Relaxed structures from a DFT study of these cases, among others:
- the reaction Zr(NMe2)2* + F* + HNMe2(g) → Zr(NMe2)3* + HF(g) at a top Zr atom (originally bonded to 6 F) on β-ZrF4(100)
- the reaction Zr(NMe2)3* + F* → Zr vacancy + ZrF(NMe2)3(g) at a top Zr atom (originally bonded to 6 F) on β-ZrF4(100)
- the reaction Zr* + 4 F* → Zr vacancy + ZrF4(g) at a top Zr atom (originally bonded to 6 F) on β-ZrF4(100)
- the reaction Zr* + 4 F* + 3 HNMe2(g) → Zr vacancy + ZrF(NMe2)3(g) + 3 HF(g) at a top Zr atom (originally bonded to 6 F) on β-ZrF4(100)
- the etch reaction ZrF4(s) + 3 HNMe2(g) → ZrF(NMe2)3(g) + 3 HF(g) of bulk ZrF4 (C2/c)
- the reaction Zr(NMe2)2* + F* + Ga(NMe2)3(g) → Zr(NMe2)3* + GaF(NMe2)2(g) at a top Zr atom (originally bonded to 6 F) on β-ZrF4(100)
- the reaction Zr* + 4 F* + 3 Ga(NMe2)3(g) → Zr vacancy + ZrF(NMe2)3(g) + 3 GaF(NMe2)2(g) at a top Zr atom (originally bonded to 6 F) on β-ZrF4(100)
- a top Zr atom (originally bonded to 6 F) carrying 2 NMe2 (the surface has 2 F fewer) on β-ZrF4(100)

They can include metastable forms and reference structures, such as a clean host or a free molecule. Learned potentials proposed many of the starting structures, and made any amorphous part.

A slab (C6F125H18N3Zr32), relaxed in r2SCAN+rVV10 with the first 54 atoms held:
184
Lattice="12.5928 0 0 3.1541 12.1914 0 0 0 32.5" pbc="T T F"
F 8.293 0.229 6.013
F 3.203 1.425 6
F 3.574 6.325 6.014
F 11.076 7.521 6
F 10.513 4.226 6.604
F 6.764 6.041 6.618
F 5.794 10.322 6.604
F 14.638 12.137 6.618
F 1.495 4.386 6.896
F 9.369 10.482 6.896
F 5.878 0.895 7.079
F 13.751 6.991 7.079
F 4.005 3.724 7.285
F 11.879 9.819 7.285
Zr 4.113 1.719 7.613
Zr 2.83 5.574 7.57
Zr 11.987 7.815 7.613
Zr 10.704 11.67 7.57
F 10.845 2.102 8.087
F 6.126 8.197 8.088
F 8.74 5.354 8.188
F 4.021 11.45 8.188
F 11.486 5.972 8.32
F 6.767 12.068 8.32
F 4.787 5.819 8.4
F 12.66 11.915 8.4
Zr 11.532 0.152 8.48
Zr 10.416 4.125 8.471
Zr 6.812 6.248 8.48
Zr 5.697 10.221 8.471
F 7.436 0.999 9.049
F 2.662 2.151 9
F 2.717 7.094 9.049
F 10.536 8.247 9.001
F 0.376 1.393 9.327
F 5.309 2.244 9.284
F 8.855 3.015 9.265
F 12.305 3.808 9.312
F 6.688 4.335 9.289
F 8.249 7.488 9.327
F 13.182 8.34 9.285
F 4.135 9.111 9.265
F 7.586 9.904 9.312
F 14.561 10.431 9.289
F 2.225 4.56 9.396
F 10.1 10.656 9.396
F 10.72 0.757 10.428
Zr 7.088 2.545 10.386
Zr 1.327 2.974 10.4
F 10.132 5.055 10.414
F 6.001 6.853 10.428
Zr 2.369 8.641 10.386
Zr 9.201 9.069 10.4
F 5.413 11.15 10.414
F 14.095 7.042 11.434
F 9.707 7.278 11.441
F 3.295 10.172 11.442
F 6.244 0.964 11.481
F 1.82 1.201 11.488
F 8.655 1.643 11.473
F 3.102 3.336 11.483
F 5.626 3.491 11.536
F 8.031 4.047 11.469
F 13.409 4.633 11.548
F 3.912 7.747 11.489
F 10.95 9.436 11.501
F 13.481 9.575 11.532
F 8.654 10.755 11.545
F 12.279 2.459 11.583
F 7.578 8.549 11.561
Zr 9.384 5.385 12.347
F 5.58 9.582 12.322
Zr 4.651 11.471 12.339
F 12.205 0.108 12.394
Zr 10.594 1.458 12.367
F 10.291 3.477 12.409
F 7.491 6.187 12.39
Zr 5.882 7.567 12.38
F 5.086 5.678 12.741
F 12.958 11.78 12.737
F 11.402 5.667 12.757
F 6.639 11.784 12.794
F 4.623 1.789 13.127
Zr 4.318 3.818 13.148
F 2.681 5.153 13.142
F 12.467 7.878 13.096
F 10.566 11.268 13.128
Zr 13.415 6.026 13.15
Zr 12.18 9.911 13.173
Zr 8.665 12.065 13.176
F 9.415 6.736 13.944
F 9.238 1.762 13.956
F 2.672 2.801 14.015
F 13.045 4.045 14.027
F 8.628 4.314 14.045
F 2.165 7.337 14.024
F 4.599 7.888 13.974
F 7.117 8.022 14.042
F 14.07 9.726 14.024
F 3.949 10.404 13.974
F 1.431 0.633 14.059
F 6.845 1.166 14.118
F 11.777 1.847 14.149
F 6.244 3.608 14.057
F 10.578 8.921 14.08
F 8.406 10.173 14.078
F 4.643 0.212 15.084
Zr 0.992 2.366 15.058
F 4.153 4.555 15.081
F 12.695 6.3 15.08
Zr 8.862 8.357 15.146
F 12.058 10.746 15.141
Zr 7.809 2.711 15.155
Zr 3.097 8.889 15.208
F 9.697 3.093 16.07
F 7.992 6.698 16.083
F 5.991 2.215 16.244
F 1.81 3.951 16.182
F 10.461 7.452 16.236
F 13.864 8.334 16.249
F 4.936 9.199 16.179
F 9.807 9.913 16.236
F 8.241 0.957 16.287
F 2.377 1.427 16.3
F 3.521 7.059 16.274
F 2.731 10.394 16.316
F 7.527 9.125 16.488
F 7.501 4.159 16.565
F 12.266 2.487 16.654
Zr 4.411 1.099 17.014
Zr 3.369 5.133 17.034
F 11.517 5.199 17.028
Zr 12.355 7.192 17.039
Zr 11.216 11.195 17.035
F 5.409 5.448 17.139
F 6.466 11.479 17.237
F 9.268 12.075 17.249
F 3.941 3.116 17.322
F 14.081 6.062 17.406
F 11.868 9.235 17.475
F 13.121 11.583 17.594
Zr 10.779 3.454 17.849
Zr 7.387 5.802 17.952
Zr 6.06 9.57 17.955
H 3.283 12.15 18.017
F 6.174 7.539 18.203
F 9.217 4.609 18.349
F 9.809 1.871 18.504
F 8.638 7.084 18.625
H 0.865 1.436 18.712
F 4.381 9.631 18.833
C 0.497 0.422 18.938
F 4.402 1.056 18.891
F 3.443 5.212 18.906
F 12.104 7.014 18.893
F 11.106 11.54 18.968
F 11.972 3.615 19.3
H 4.526 12.041 19.28
F 7.282 9.918 19.356
F 6.762 4.919 19.501
Zr 13.256 12.079 19.819
H 7.885 2.007 19.938
N 12.067 0.453 19.958
H 14.41 8.435 20.422
H 2.823 9.885 20.599
H 11.91 8.694 20.71
N 13.354 10.248 20.698
C 14.504 9.4 20.942
C 8.014 1.839 21.009
H 12.996 1.999 21.065
H 11.28 10.305 21.097
C 12.602 0.983 21.201
C 12.137 9.639 21.218
N 9.08 0.89 21.273
H 7.053 1.479 21.402
H 8.215 2.815 21.472
H 0.829 0.352 21.574
H 11.83 1.025 21.971
H 14.605 9.175 22.013
H 12.242 9.422 22.29
C 9.182 0.593 22.688
H 13.081 12.008 22.867
H 8.221 0.243 23.093
H 9.473 1.484 23.262

A slab (C6F125H18N3Zr32), relaxed in r2SCAN+rVV10 with the first 54 atoms held:
184
Lattice="12.5928 0 0 3.1541 12.1914 0 0 0 32.5" pbc="T T F"
F 8.293 0.229 6.013
F 3.203 1.425 6
F 3.574 6.325 6.014
F 11.076 7.521 6
F 10.513 4.226 6.604
F 6.764 6.041 6.618
F 5.794 10.322 6.604
F 14.638 12.137 6.618
F 1.495 4.386 6.896
F 9.369 10.482 6.896
F 5.878 0.895 7.079
F 13.751 6.991 7.079
F 4.005 3.724 7.285
F 11.879 9.819 7.285
Zr 4.113 1.719 7.613
Zr 2.83 5.574 7.57
Zr 11.987 7.815 7.613
Zr 10.704 11.67 7.57
F 10.845 2.102 8.087
F 6.126 8.197 8.088
F 8.74 5.354 8.188
F 4.021 11.45 8.188
F 11.486 5.972 8.32
F 6.767 12.068 8.32
F 4.787 5.819 8.4
F 12.66 11.915 8.4
Zr 11.532 0.152 8.48
Zr 10.416 4.125 8.471
Zr 6.812 6.248 8.48
Zr 5.697 10.221 8.471
F 7.436 0.999 9.049
F 2.662 2.151 9
F 2.717 7.094 9.049
F 10.536 8.247 9.001
F 0.376 1.393 9.327
F 5.309 2.244 9.284
F 8.855 3.015 9.265
F 12.305 3.808 9.312
F 6.688 4.335 9.289
F 8.249 7.488 9.327
F 13.182 8.34 9.285
F 4.135 9.111 9.265
F 7.586 9.904 9.312
F 14.561 10.431 9.289
F 2.225 4.56 9.396
F 10.1 10.656 9.396
F 10.72 0.757 10.428
Zr 7.088 2.545 10.386
Zr 1.327 2.974 10.4
F 10.132 5.055 10.414
F 6.001 6.853 10.428
Zr 2.369 8.641 10.386
Zr 9.201 9.069 10.4
F 5.413 11.15 10.414
F 14.094 7.042 11.434
F 9.707 7.278 11.441
F 3.296 10.172 11.442
F 6.244 0.964 11.48
F 1.821 1.201 11.488
F 8.655 1.643 11.474
F 3.102 3.336 11.483
F 5.626 3.491 11.536
F 8.031 4.047 11.468
F 13.41 4.633 11.549
F 3.912 7.746 11.488
F 10.951 9.436 11.501
F 13.481 9.575 11.532
F 8.654 10.755 11.545
F 12.279 2.458 11.583
F 7.578 8.549 11.561
Zr 9.384 5.384 12.347
F 5.58 9.582 12.322
Zr 4.651 11.471 12.339
F 12.205 0.107 12.393
Zr 10.594 1.458 12.367
F 10.292 3.477 12.409
F 7.491 6.187 12.39
Zr 5.883 7.567 12.38
F 5.086 5.678 12.74
F 12.958 11.78 12.738
F 11.402 5.668 12.757
F 6.639 11.784 12.795
F 4.623 1.789 13.128
Zr 4.319 3.818 13.148
F 2.681 5.153 13.143
F 12.467 7.878 13.098
F 10.566 11.268 13.128
Zr 13.415 6.026 13.151
Zr 12.18 9.912 13.173
Zr 8.665 12.065 13.176
F 9.415 6.736 13.943
F 9.239 1.762 13.957
F 2.673 2.801 14.014
F 13.045 4.045 14.027
F 8.628 4.314 14.045
F 2.165 7.338 14.024
F 4.599 7.888 13.974
F 7.117 8.021 14.042
F 14.07 9.727 14.025
F 3.95 10.404 13.974
F 1.431 0.632 14.058
F 6.846 1.166 14.117
F 11.778 1.846 14.149
F 6.244 3.608 14.057
F 10.577 8.921 14.078
F 8.404 10.173 14.077
F 4.646 0.212 15.084
Zr 0.993 2.366 15.057
F 4.154 4.555 15.081
F 12.696 6.298 15.081
Zr 8.863 8.357 15.145
F 12.057 10.745 15.141
Zr 7.809 2.71 15.155
Zr 3.097 8.889 15.208
F 9.694 3.093 16.073
F 7.994 6.697 16.083
F 5.993 2.214 16.245
F 1.811 3.952 16.181
F 10.463 7.453 16.234
F 13.864 8.335 16.25
F 4.938 9.196 16.179
F 9.806 9.915 16.235
F 8.243 0.956 16.289
F 2.378 1.428 16.299
F 3.519 7.058 16.274
F 2.735 10.393 16.317
F 7.528 9.122 16.489
F 12.265 2.494 16.65
F 7.499 4.161 16.564
Zr 4.411 1.098 17.015
Zr 3.369 5.134 17.034
F 11.515 5.202 17.032
Zr 12.356 7.193 17.041
Zr 11.217 11.195 17.036
F 5.408 5.452 17.14
F 6.468 11.477 17.23
F 3.943 3.116 17.32
F 9.269 12.076 17.256
F 14.08 6.062 17.407
F 11.864 9.235 17.476
F 13.125 11.574 17.59
Zr 10.779 3.454 17.85
Zr 7.387 5.802 17.952
Zr 6.061 9.572 17.955
H 3.28 12.169 17.989
F 6.178 7.541 18.209
F 9.212 4.599 18.354
F 9.832 1.858 18.503
F 8.645 7.078 18.623
H 0.852 1.451 18.703
F 4.383 9.635 18.833
C 0.5 0.429 18.913
F 4.392 1.054 18.891
F 3.441 5.209 18.906
F 12.107 7.016 18.895
F 11.114 11.542 18.969
H 4.541 12.053 19.232
F 11.971 3.609 19.303
F 7.287 9.924 19.352
F 6.76 4.919 19.5
Zr 13.27 12.059 19.818
N 12.084 0.425 19.947
H 7.93 2.014 19.955
H 14.424 8.411 20.468
H 2.838 9.864 20.6
H 11.938 8.666 20.741
N 13.369 10.23 20.702
C 8.072 1.852 21.026
C 14.521 9.389 20.961
H 13.002 1.961 21.077
H 11.292 10.279 21.086
C 12.631 0.934 21.194
C 12.153 9.624 21.228
N 9.115 0.876 21.283
H 7.108 1.522 21.436
H 0.876 0.31 21.536
H 8.306 2.826 21.478
H 11.872 0.941 21.977
H 14.629 9.194 22.038
H 12.253 9.434 22.306
C 9.216 0.577 22.698
H 13.097 11.973 22.873
H 8.25 0.251 23.108
H 9.533 1.46 23.27

A slab (C6F125H18N3Zr32), relaxed in r2SCAN+rVV10 with the first 54 atoms held:
184
Lattice="12.5928 0 0 3.1541 12.1914 0 0 0 32.5" pbc="T T F"
F 8.293 0.229 6.013
F 3.203 1.425 6
F 3.574 6.325 6.014
F 11.076 7.521 6
F 10.513 4.226 6.604
F 6.764 6.041 6.618
F 5.794 10.322 6.604
F 14.638 12.137 6.618
F 1.495 4.386 6.896
F 9.369 10.482 6.896
F 5.878 0.895 7.079
F 13.751 6.991 7.079
F 4.005 3.724 7.285
F 11.879 9.819 7.285
Zr 4.113 1.719 7.613
Zr 2.83 5.574 7.57
Zr 11.987 7.815 7.613
Zr 10.704 11.67 7.57
F 10.845 2.102 8.087
F 6.126 8.197 8.088
F 8.74 5.354 8.188
F 4.021 11.45 8.188
F 11.486 5.972 8.32
F 6.767 12.068 8.32
F 4.787 5.819 8.4
F 12.66 11.915 8.4
Zr 11.532 0.152 8.48
Zr 10.416 4.125 8.471
Zr 6.812 6.248 8.48
Zr 5.697 10.221 8.471
F 7.436 0.999 9.049
F 2.662 2.151 9
F 2.717 7.094 9.049
F 10.536 8.247 9.001
F 0.376 1.393 9.327
F 5.309 2.244 9.284
F 8.855 3.015 9.265
F 12.305 3.808 9.312
F 6.688 4.335 9.289
F 8.249 7.488 9.327
F 13.182 8.34 9.285
F 4.135 9.111 9.265
F 7.586 9.904 9.312
F 14.561 10.431 9.289
F 2.225 4.56 9.396
F 10.1 10.656 9.396
F 10.72 0.757 10.428
Zr 7.088 2.545 10.386
Zr 1.327 2.974 10.4
F 10.132 5.055 10.414
F 6.001 6.853 10.428
Zr 2.369 8.641 10.386
Zr 9.201 9.069 10.4
F 5.413 11.15 10.414
F 14.085 7.037 11.415
F 9.706 7.276 11.443
F 3.295 10.171 11.447
F 6.249 0.965 11.48
F 1.82 1.2 11.488
F 8.657 1.643 11.474
F 3.098 3.342 11.491
F 5.625 3.499 11.533
F 8.032 4.041 11.474
F 13.411 4.634 11.546
F 3.907 7.743 11.496
F 10.952 9.435 11.494
F 13.483 9.572 11.532
F 8.651 10.753 11.545
F 12.28 2.458 11.582
F 7.576 8.546 11.556
Zr 9.384 5.381 12.349
F 5.578 9.581 12.317
Zr 4.652 11.47 12.341
F 12.206 0.107 12.398
Zr 10.594 1.457 12.367
F 10.293 3.475 12.409
F 7.488 6.178 12.386
Zr 5.88 7.566 12.38
F 12.958 11.781 12.732
F 5.083 5.682 12.756
F 11.404 5.666 12.761
F 6.638 11.784 12.787
F 4.628 1.792 13.108
Zr 13.421 6.031 13.137
F 12.46 7.881 13.097
F 10.568 11.277 13.11
Zr 4.322 3.817 13.154
F 2.682 5.151 13.163
Zr 12.176 9.915 13.17
Zr 8.664 12.068 13.173
F 9.406 6.727 13.94
F 9.235 1.755 13.963
F 2.682 2.794 14.025
F 6.257 3.598 14.049
F 13.048 4.04 14.021
F 2.179 7.372 13.965
F 4.619 7.904 13.995
F 7.127 8.023 14.021
F 14.063 9.745 14.022
F 3.964 10.403 13.988
F 1.431 0.635 14.06
F 6.841 1.153 14.142
F 8.647 4.302 14.063
F 10.558 8.928 14.057
F 8.409 10.194 14.086
F 11.773 1.849 14.15
F 4.615 0.243 15.065
Zr 0.989 2.366 15.058
F 4.165 4.53 15.096
F 12.742 6.304 15.068
Zr 8.86 8.355 15.134
F 12.037 10.736 15.14
Zr 7.813 2.7 15.165
Zr 3.082 8.892 15.207
F 9.694 3.032 16.121
F 7.982 6.716 16.096
F 5.987 2.241 16.248
F 1.8 3.962 16.182
F 3.478 7.018 16.234
F 10.467 7.433 16.185
F 13.871 8.311 16.228
F 8.233 0.954 16.323
F 2.377 1.44 16.31
F 4.866 9.157 16.294
F 9.791 9.869 16.266
F 2.694 10.404 16.301
F 7.474 9.147 16.408
F 7.512 4.173 16.559
F 12.289 2.431 16.672
F 11.493 5.152 16.868
Zr 4.411 1.112 17.003
Zr 3.358 5.13 17.042
Zr 12.339 7.163 17.022
F 5.404 5.466 17.142
Zr 11.198 11.171 17.05
F 6.491 11.494 17.228
F 9.256 12.073 17.182
F 3.931 3.127 17.352
F 11.881 9.202 17.443
F 14.049 6.052 17.458
F 13.067 11.619 17.68
Zr 10.82 3.475 17.842
Zr 7.378 5.8 17.955
Zr 6.123 9.593 17.97
F 6.162 7.556 18.245
F 9.227 4.579 18.357
F 8.634 7.066 18.632
F 10.081 1.848 18.706
H 14.645 9.749 18.697
F 11.828 6.873 18.813
F 4.457 1.057 18.881
F 3.455 5.263 18.912
F 4.557 10.008 18.951
F 10.969 11.395 18.965
F 12.138 3.807 19.15
H 13.704 8.301 19.141
F 7.493 9.869 19.245
F 6.76 4.903 19.498
C 14.222 9.192 19.537
H 7.321 1.356 19.889
Zr 13.152 12.001 19.945
H 2.464 8.806 20.139
N 13.323 10.009 20.313
N 11.75 0.364 20.848
C 7.474 1.301 20.969
H 12.814 2.196 20.981
H 12.116 8.429 21.019
H 3.29 10.7 20.978
H 4.372 12.096 20.965
H 11.053 2.344 21.091
N 8.723 0.638 21.295
C 3.401 11.725 21.321
H 6.608 0.776 21.391
C 11.904 1.716 21.361
H 7.465 2.33 21.355
C 12.707 9.272 21.4
H 12.04 9.922 21.97
H 13.464 8.866 22.086
H 3.441 11.722 22.421
H 11.971 1.708 22.459
C 9.002 0.698 22.717
H 9.951 0.21 22.945
H 9.053 1.736 23.076
H 8.215 0.191 23.292

A molecule (C6FH18N3Zr), relaxed in r2SCAN+rVV10:
29
C6FH18N3Zr
Zr -0.286 0.683 -0.201
F -1.008 2.424 -0.719
N 0.065 -0.48 -1.838
C -1.077 -0.56 -2.729
C 1.227 -1.161 -2.357
H -1.402 -1.599 -2.885
H -0.865 -0.122 -3.714
H -1.936 -0.015 -2.313
H 1.035 -2.234 -2.501
H 2.064 -1.06 -1.664
H 1.537 -0.754 -3.331
N 1.478 0.889 0.802
C 2.418 1.746 0.106
C 1.965 0.453 2.089
H 2.007 2.075 -0.858
H 3.363 1.227 -0.109
H 2.656 2.653 0.68
H 1.221 -0.174 2.581
H 2.891 -0.132 1.992
H 2.189 1.304 2.749
N -1.585 -0.318 1.01
C -2.211 -1.618 0.969
C -2.056 0.498 2.112
H -1.839 -2.189 0.117
H -3.304 -1.541 0.88
H -2.001 -2.195 1.881
H -1.576 1.486 2.099
H -3.141 0.668 2.067
H -1.827 0.043 3.085
